Relaxed structures: R-3c AlF3(10-14) on R-3c RhF3(10-14)

1 cell of AlF3(10-14) on 1 of RhF3(10-14), with [1-210] along [1-210]; the film is strained by +3.7% and +0.9% in the plane and −0.4% along its normal. The learned potential PET-MAD placed the film on the substrate, for up to three pairs of terminations. DFT then relaxed up to 6 Å on each side of the interface, with the rest of the substrate held and the rest of the film rigid, and the same atoms of each slab alone.

The interface (16 Al, 102 F and 18 Rh atoms), relaxed in r2SCAN+rVV10:
136
Lattice="4.8371 0 0 0 7.1814 0 0 0 57.6" pbc="T T F"
F 3.458 3.339 6.933
F 1.373 6.931 6.934
F 3.995 0.888 7.933
F 0.84 4.48 7.941
Rh 4.827 2.695 8.04
Rh 0.005 6.284 8.04
F 1.623 1.928 8.949
F 3.208 5.518 8.948
F 4.05 3.053 9.803
F 0.783 6.637 9.804
F 3.25 0.527 10.682
Rh 2.425 2.324 10.693
F 1.585 4.117 10.682
Rh 2.41 5.914 10.692
F 0.801 1.615 11.573
F 4.035 5.208 11.573
F 3.21 2.725 12.48
F 1.627 6.316 12.48
F 4.001 0.201 13.342
Rh 0 1.996 13.342
F 0.836 3.792 13.342
Rh 0 5.587 13.342
F 1.627 1.267 14.204
F 3.21 4.858 14.204
F 4.046 2.393 15.113
F 0.791 5.983 15.113
Rh 2.419 1.663 15.975
F 1.583 3.459 15.975
Rh 2.419 5.254 15.975
F 3.254 7.05 15.975
F 0.791 0.934 16.837
F 4.046 4.525 16.837
F 3.21 2.06 17.747
F 1.627 5.651 17.747
Rh 0 1.331 18.608
F 0.836 3.126 18.608
Rh 0 4.922 18.608
F 4.001 6.717 18.608
F 1.627 0.602 19.47
F 3.21 4.192 19.47
F 4.046 1.727 20.38
F 0.791 5.318 20.38
Rh 2.419 0.998 21.241
F 1.583 2.793 21.241
Rh 2.419 4.589 21.241
F 3.254 6.384 21.241
F 0.791 0.269 22.103
F 4.046 3.86 22.103
F 3.21 1.395 23.013
F 1.627 4.985 23.013
Rh 0 0.665 23.874
F 0.836 2.461 23.874
Rh 0 4.256 23.874
F 4.001 6.052 23.874
F 3.21 3.527 24.736
F 1.627 7.118 24.736
F 4.045 1.05 25.643
F 0.79 4.642 25.644
Rh 2.423 0.319 26.508
F 1.588 2.114 26.511
Rh 2.413 3.911 26.507
F 3.253 5.704 26.511
F 4.024 3.193 27.398
F 0.813 6.78 27.399
F 3.218 0.687 28.278
F 1.618 4.28 28.277
F 0.818 1.778 29.156
Rh 0.002 3.574 29.157
F 4.018 5.369 29.155
Rh 4.835 7.164 29.157
F 3.243 2.982 30.181
F 1.595 6.574 30.182
F 3.936 0.242 30.891
F 0.905 3.832 30.889
F 1.96 1.517 31.751
Al 2.413 3.316 31.752
F 2.877 5.108 31.754
Al 2.427 6.907 31.752
F 3.88 2.951 32.716
F 0.959 6.543 32.716
F 1.478 3.521 33.269
F 3.36 7.113 33.27
F 0.378 1.382 34.228
Al 0 3.178 34.23
F 4.46 4.974 34.228
Al 0.002 6.769 34.229
F 3.379 2.846 35.221
F 1.459 6.439 35.223
F 0.959 3.395 35.734
F 3.881 6.984 35.734
F 2.02 1.268 36.727
Al 2.418 3.064 36.725
F 2.828 4.853 36.722
Al 2.422 6.649 36.723
F 3.869 2.695 37.713
F 0.965 6.287 37.716
F 1.454 3.285 38.216
F 3.385 6.869 38.221
F 0.41 1.114 39.206
Al 0.004 2.91 39.207
F 4.438 4.711 39.211
Al 4.837 6.507 39.209
F 3.384 2.548 40.2
F 1.451 6.138 40.197
F 0.967 3.131 40.705
F 3.873 6.728 40.7
F 2.02 0.972 41.695
Al 2.418 2.768 41.693
F 2.828 4.557 41.69
Al 2.422 6.353 41.691
F 3.869 2.399 42.681
F 0.965 5.991 42.684
F 1.454 2.99 43.184
F 3.385 6.573 43.189
F 0.41 0.818 44.174
Al 0.004 2.615 44.175
F 4.438 4.415 44.179
Al 4.837 6.211 44.177
F 3.368 2.279 45.156
F 1.471 5.877 45.165
F 0.94 2.826 45.7
F 3.901 6.422 45.703
F 2.8 4.283 46.648
F 2.047 0.692 46.66
Al 2.406 2.494 46.666
Al 2.437 6.083 46.671
F 3.854 2.154 47.628
F 0.994 5.724 47.637
F 1.515 2.689 48.236
F 3.328 6.27 48.243
F 0.363 0.582 48.957
F 4.497 4.171 49
Al 4.82 2.372 49.089
Al 0.025 5.971 49.097
F 4.166 2.212 50.592
F 0.63 5.868 50.624

The strained slab of R-3c AlF3(10-14) alone (16 Al and 48 F atoms), relaxed in r2SCAN+rVV10:
64
Lattice="4.8371 0 0 0 7.1814 0 0 0 33.6" pbc="T T F"
F 1.781 3.435 6.676
F 3.056 7.029 6.671
Al 2.405 3.304 8.182
Al 2.44 6.895 8.18
F 2.068 1.508 8.303
F 2.777 5.099 8.301
F 3.942 2.991 9.022
F 0.904 6.583 9.023
F 1.436 3.535 9.638
F 3.41 7.125 9.636
F 0.378 1.391 10.613
Al 4.826 3.182 10.596
F 4.467 4.983 10.613
Al 0.019 6.773 10.596
F 3.359 2.853 11.562
F 1.486 6.444 11.563
F 0.95 3.396 12.107
F 3.896 6.986 12.107
F 2.023 1.27 13.085
Al 2.421 3.066 13.083
F 2.832 4.855 13.08
Al 2.426 6.651 13.081
F 3.873 2.697 14.071
F 0.969 6.288 14.074
F 1.457 3.287 14.574
F 3.389 6.871 14.579
F 0.413 1.116 15.564
Al 0.007 2.912 15.566
F 4.441 4.713 15.569
Al 0.003 6.509 15.567
F 3.387 2.55 16.558
F 1.454 6.14 16.555
F 0.97 3.132 17.064
F 3.876 6.73 17.058
F 2.832 4.559 18.048
Al 2.426 6.355 18.05
F 2.023 0.974 18.053
Al 2.421 2.77 18.051
F 3.873 2.401 19.039
F 0.969 5.993 19.042
F 1.457 2.991 19.542
F 3.389 6.575 19.548
F 0.413 0.82 20.533
Al 0.007 2.616 20.534
F 4.441 4.417 20.538
Al 0.003 6.213 20.535
F 3.371 2.281 21.514
F 1.474 5.879 21.523
F 0.943 2.828 22.058
F 3.905 6.424 22.061
F 2.051 0.694 23.018
Al 2.41 2.496 23.024
F 2.804 4.284 23.007
Al 2.441 6.085 23.029
F 3.857 2.155 23.986
F 0.997 5.726 23.995
F 1.518 2.691 24.594
F 3.332 6.272 24.601
F 0.366 0.584 25.315
Al 4.824 2.374 25.448
F 4.501 4.173 25.359
Al 0.028 5.973 25.455
F 4.17 2.214 26.95
F 0.633 5.87 26.983

The interface (16 Al, 102 F and 18 Rh atoms), relaxed in r2SCAN+rVV10:
136
Lattice="4.8371 0 0 0 7.1814 0 0 0 57.6" pbc="T T F"
F 0.785 2.162 6.636
F 4.013 5.749 6.646
F 3.984 0.779 8.235
F 0.839 4.372 8.232
Rh 0.007 2.562 8.279
Rh 4.819 6.154 8.276
F 1.643 1.957 9.175
F 3.193 5.538 9.179
F 3.989 3.077 10.058
F 0.849 6.67 10.053
F 3.252 0.557 10.962
Rh 2.408 2.35 10.972
F 1.583 4.148 10.958
Rh 2.428 5.941 10.97
F 0.787 1.609 11.836
F 4.048 5.204 11.837
F 3.21 2.725 12.741
F 1.627 6.316 12.741
F 4.001 0.201 13.603
Rh 0 1.996 13.603
F 0.836 3.792 13.603
Rh 0 5.587 13.603
F 1.627 1.267 14.464
F 3.21 4.858 14.464
F 4.046 2.393 15.374
F 0.791 5.983 15.374
Rh 2.419 1.663 16.236
F 1.583 3.459 16.236
Rh 2.419 5.254 16.236
F 3.254 7.05 16.236
F 0.791 0.934 17.098
F 4.046 4.525 17.098
F 3.21 2.06 18.008
F 1.627 5.651 18.008
Rh 0 1.331 18.869
F 0.836 3.126 18.869
Rh 0 4.922 18.869
F 4.001 6.717 18.869
F 1.627 0.602 19.731
F 3.21 4.192 19.731
F 4.046 1.727 20.641
F 0.791 5.318 20.641
Rh 2.419 0.998 21.502
F 1.583 2.793 21.502
Rh 2.419 4.589 21.502
F 3.254 6.384 21.502
F 0.791 0.269 22.364
F 4.046 3.86 22.364
F 3.21 1.395 23.274
F 1.627 4.985 23.274
Rh 0 0.665 24.135
F 0.836 2.461 24.135
Rh 0 4.256 24.135
F 4.001 6.052 24.135
F 3.21 3.527 24.997
F 1.627 7.118 24.997
F 4.046 1.05 25.905
F 0.791 4.64 25.905
Rh 2.424 0.319 26.769
F 1.587 2.113 26.772
Rh 2.414 3.91 26.769
F 3.252 5.704 26.772
F 4.024 3.188 27.659
F 0.814 6.779 27.659
F 3.22 0.688 28.539
F 1.619 4.279 28.539
F 0.819 1.775 29.416
Rh 0.003 3.571 29.418
F 4.02 5.366 29.416
Rh 4.836 7.162 29.418
F 3.243 2.979 30.442
F 1.596 6.57 30.443
F 3.934 0.238 31.151
F 0.905 3.829 31.15
F 1.962 1.514 32.012
Al 2.413 3.312 32.014
F 2.877 5.104 32.012
Al 2.427 6.903 32.014
F 3.88 2.948 32.977
F 0.959 6.539 32.977
F 1.479 3.515 33.531
F 3.36 7.106 33.532
F 0.38 1.376 34.487
Al 0.001 3.172 34.492
F 4.46 4.967 34.486
Al 0.002 6.762 34.492
F 3.38 2.839 35.482
F 1.459 6.429 35.483
F 0.959 3.388 35.995
F 3.88 6.976 35.995
F 2.02 1.261 36.988
Al 2.418 3.057 36.986
F 2.829 4.846 36.983
Al 2.422 6.642 36.984
F 3.869 2.688 37.974
F 0.965 6.279 37.977
F 1.454 3.278 38.477
F 3.385 6.862 38.482
F 0.41 1.107 39.467
Al 0.004 2.904 39.468
F 4.438 4.704 39.472
Al 0 6.5 39.47
F 3.384 2.541 40.461
F 1.451 6.131 40.458
F 0.967 3.124 40.966
F 3.873 6.721 40.961
F 2.02 0.965 41.956
Al 2.418 2.761 41.954
F 2.829 4.55 41.951
Al 2.422 6.346 41.952
F 3.869 2.392 42.942
F 0.965 5.984 42.945
F 1.454 2.983 43.445
F 3.385 6.566 43.451
F 0.41 0.811 44.435
Al 0.004 2.608 44.437
F 4.438 4.408 44.44
Al 0 6.204 44.438
F 3.361 2.278 45.409
F 1.461 5.856 45.426
F 0.937 2.822 45.962
F 3.904 6.418 45.962
F 2.044 0.687 46.898
Al 2.405 2.486 46.925
F 2.797 4.275 46.919
Al 2.436 6.078 46.925
F 3.844 2.133 47.891
F 1.004 5.734 47.909
F 1.52 2.667 48.496
F 3.331 6.279 48.489
F 0.375 0.578 49.229
F 4.507 4.163 49.213
Al 4.823 2.37 49.335
Al 0.013 5.962 49.352
F 4.205 2.249 50.851
F 0.479 5.842 50.922

The strained slab of R-3c AlF3(10-14) alone (16 Al and 48 F atoms), relaxed in r2SCAN+rVV10:
64
Lattice="4.8371 0 0 0 7.1814 0 0 0 33.6" pbc="T T F"
F 1.812 3.41 6.644
F 3.066 7.032 6.663
Al 2.407 3.293 8.163
Al 2.437 6.888 8.166
F 2.06 1.5 8.294
F 2.769 5.091 8.278
F 3.942 2.983 9.006
F 0.901 6.574 9.008
F 1.434 3.53 9.618
F 3.407 7.116 9.624
F 0.378 1.385 10.596
Al 4.826 3.175 10.58
F 4.465 4.976 10.596
Al 0.018 6.766 10.581
F 3.359 2.842 11.544
F 1.485 6.434 11.546
F 0.95 3.388 12.089
F 3.896 6.977 12.092
F 2.022 1.261 13.069
Al 2.421 3.057 13.066
F 2.831 4.845 13.064
Al 2.425 6.642 13.065
F 3.872 2.687 14.054
F 0.968 6.279 14.057
F 1.457 3.278 14.557
F 3.388 6.862 14.563
F 0.413 1.107 15.548
Al 0.007 2.903 15.549
F 4.441 4.703 15.553
Al 0.002 6.499 15.55
F 3.387 2.54 16.541
F 1.454 6.13 16.538
F 0.97 3.123 17.047
F 3.875 6.721 17.042
F 2.022 0.965 18.037
Al 2.421 2.761 18.035
F 2.831 4.55 18.032
Al 2.425 6.346 18.033
F 3.872 2.391 19.023
F 0.968 5.983 19.026
F 1.457 2.982 19.526
F 3.388 6.566 19.531
F 0.413 0.811 20.516
Al 0.007 2.607 20.517
F 4.441 4.408 20.521
Al 0.002 6.203 20.519
F 3.364 2.277 21.489
F 1.464 5.855 21.507
F 0.94 2.821 22.042
F 3.907 6.417 22.042
F 2.047 0.686 22.978
Al 2.407 2.486 23.005
F 2.8 4.274 22.999
Al 2.439 6.078 23.006
F 3.847 2.133 23.971
F 1.006 5.733 23.99
F 1.522 2.667 24.576
F 3.333 6.279 24.57
F 0.378 0.577 25.31
F 4.51 4.162 25.294
Al 4.825 2.37 25.416
Al 0.015 5.961 25.432
F 4.207 2.249 26.931
F 0.482 5.841 27.003

The interface (16 Al, 102 F and 18 Rh atoms), relaxed in r2SCAN+rVV10:
136
Lattice="4.8371 0 0 0 7.1814 0 0 0 57.6" pbc="T T F"
F 0.694 2.489 6.583
F 1.481 6.884 7.297
F 4.023 0.888 8.233
Rh 0.029 2.668 8.31
F 0.854 4.483 8.252
Rh 0.046 6.296 8.338
F 1.658 2.009 9.182
F 3.222 5.536 9.228
F 4.034 3.061 10.129
F 0.796 6.673 10.103
F 3.247 0.551 10.96
Rh 2.417 2.352 10.994
F 1.585 4.142 10.991
Rh 2.419 5.931 10.981
F 0.792 1.61 11.858
F 4.041 5.216 11.858
F 3.21 2.725 12.767
F 1.627 6.316 12.767
F 4.001 0.201 13.628
Rh 0 1.996 13.628
F 0.836 3.792 13.628
Rh 0 5.587 13.628
F 1.627 1.267 14.49
F 3.21 4.858 14.49
F 4.046 2.393 15.4
F 0.791 5.983 15.4
Rh 2.419 1.663 16.261
F 1.583 3.459 16.261
Rh 2.419 5.254 16.261
F 3.254 7.05 16.261
F 0.791 0.934 17.123
F 4.046 4.525 17.123
F 3.21 2.06 18.033
F 1.627 5.651 18.033
Rh 0 1.331 18.894
F 0.836 3.126 18.894
Rh 0 4.922 18.894
F 4.001 6.717 18.894
F 1.627 0.602 19.756
F 3.21 4.192 19.756
F 4.046 1.727 20.666
F 0.791 5.318 20.666
Rh 2.419 0.998 21.527
F 1.583 2.793 21.527
Rh 2.419 4.589 21.527
F 3.254 6.384 21.527
F 0.791 0.269 22.389
F 4.046 3.86 22.389
F 3.21 1.395 23.299
F 1.627 4.985 23.299
Rh 0 0.665 24.161
F 0.836 2.461 24.161
Rh 0 4.256 24.161
F 4.001 6.052 24.161
F 3.21 3.527 25.022
F 1.627 7.118 25.022
F 4.046 1.05 25.93
F 0.791 4.641 25.931
Rh 2.424 0.32 26.794
F 1.588 2.115 26.797
Rh 2.414 3.912 26.794
F 3.253 5.706 26.797
F 4.023 3.19 27.684
F 0.815 6.779 27.684
F 3.219 0.69 28.564
F 1.62 4.282 28.565
F 0.82 1.777 29.441
Rh 0.004 3.573 29.442
F 4.021 5.368 29.441
Rh 4.836 7.164 29.443
F 3.244 2.982 30.468
F 1.596 6.573 30.468
F 3.935 0.241 31.176
F 0.905 3.831 31.175
F 1.96 1.516 32.035
Al 2.413 3.315 32.039
F 2.877 5.107 32.036
Al 2.427 6.906 32.039
F 3.882 2.952 33.001
F 0.96 6.544 33.003
F 1.48 3.518 33.557
F 3.359 7.11 33.557
F 0.381 1.379 34.511
Al 0.001 3.175 34.517
F 4.46 4.97 34.51
Al 0.001 6.766 34.517
F 3.38 2.842 35.507
F 1.458 6.433 35.509
F 0.961 3.391 36.018
F 3.881 6.98 36.021
F 2.02 1.264 37.013
Al 2.418 3.06 37.011
F 2.829 4.849 37.008
Al 2.423 6.645 37.009
F 3.87 2.691 37.999
F 0.966 6.282 38.002
F 1.454 3.281 38.502
F 3.386 6.865 38.507
F 0.41 1.11 39.492
Al 0.004 2.906 39.493
F 4.439 4.707 39.497
Al 0 6.503 39.495
F 3.384 2.544 40.486
F 1.451 6.133 40.483
F 0.967 3.126 40.991
F 3.873 6.724 40.986
F 2.02 0.968 41.981
Al 2.418 2.764 41.979
F 2.829 4.553 41.976
Al 2.423 6.349 41.977
F 3.87 2.395 42.967
F 0.966 5.987 42.97
F 1.454 2.985 43.47
F 3.386 6.569 43.475
F 0.41 0.814 44.46
Al 0.004 2.611 44.462
F 4.439 4.411 44.465
Al 0 6.207 44.463
F 1.47 5.85 45.446
F 3.376 2.275 45.451
F 0.941 2.797 45.993
F 3.895 6.427 45.987
F 2.043 0.688 46.947
F 2.807 4.277 46.931
Al 2.433 6.075 46.948
Al 2.414 2.487 46.957
F 0.987 5.711 47.9
F 3.839 2.142 47.953
F 1.514 2.671 48.52
F 3.32 6.255 48.517
F 0.329 0.566 49.246
F 4.472 4.161 49.267
Al 4.836 2.371 49.394
Al 0.023 5.95 49.36
F 0.723 5.826 50.839
F 4.412 2.252 50.976

The strained slab of R-3c AlF3(10-14) alone (16 Al and 48 F atoms), relaxed in r2SCAN+rVV10:
64
Lattice="4.8371 0 0 0 7.1814 0 0 0 33.6" pbc="T T F"
F 1.642 3.453 6.696
F 3.202 7.035 6.693
Al 2.385 3.3 8.149
Al 2.462 6.89 8.148
F 2.075 1.499 8.248
F 2.772 5.09 8.255
F 3.93 2.992 8.988
F 0.916 6.585 8.989
F 1.437 3.524 9.616
F 3.408 7.118 9.617
F 0.376 1.388 10.579
Al 4.821 3.178 10.564
F 4.471 4.979 10.577
Al 0.024 6.769 10.564
F 3.356 2.847 11.528
F 1.489 6.437 11.529
F 0.946 3.389 12.076
F 3.9 6.978 12.078
Al 2.421 3.06 13.05
F 2.831 4.849 13.047
Al 2.425 6.645 13.048
F 2.022 1.264 13.052
F 3.872 2.691 14.038
F 0.968 6.283 14.041
F 1.457 3.281 14.541
F 3.388 6.865 14.546
F 0.413 1.11 15.531
Al 0.007 2.906 15.532
F 4.441 4.707 15.536
Al 0.002 6.503 15.534
F 3.387 2.544 16.525
F 1.454 6.134 16.522
F 0.97 3.126 17.03
F 3.875 6.724 17.025
F 2.022 0.968 18.02
Al 2.421 2.764 18.018
F 2.831 4.553 18.015
Al 2.425 6.349 18.017
F 3.872 2.395 19.006
F 0.968 5.987 19.009
F 1.457 2.986 19.509
F 3.388 6.569 19.515
F 0.413 0.814 20.5
Al 0.007 2.611 20.501
F 4.441 4.411 20.504
Al 0.002 6.207 20.502
F 3.378 2.275 21.491
F 1.472 5.85 21.485
F 0.944 2.797 22.032
F 3.897 6.427 22.026
F 2.046 0.688 22.986
Al 2.417 2.487 22.996
F 2.809 4.277 22.97
Al 2.435 6.075 22.987
F 0.989 5.711 23.939
F 3.842 2.142 23.992
F 1.517 2.671 24.559
F 3.322 6.255 24.556
F 0.331 0.566 25.285
F 4.474 4.161 25.307
Al 0.002 2.371 25.433
Al 0.026 5.95 25.399
F 0.726 5.826 26.878
F 4.415 2.252 27.015
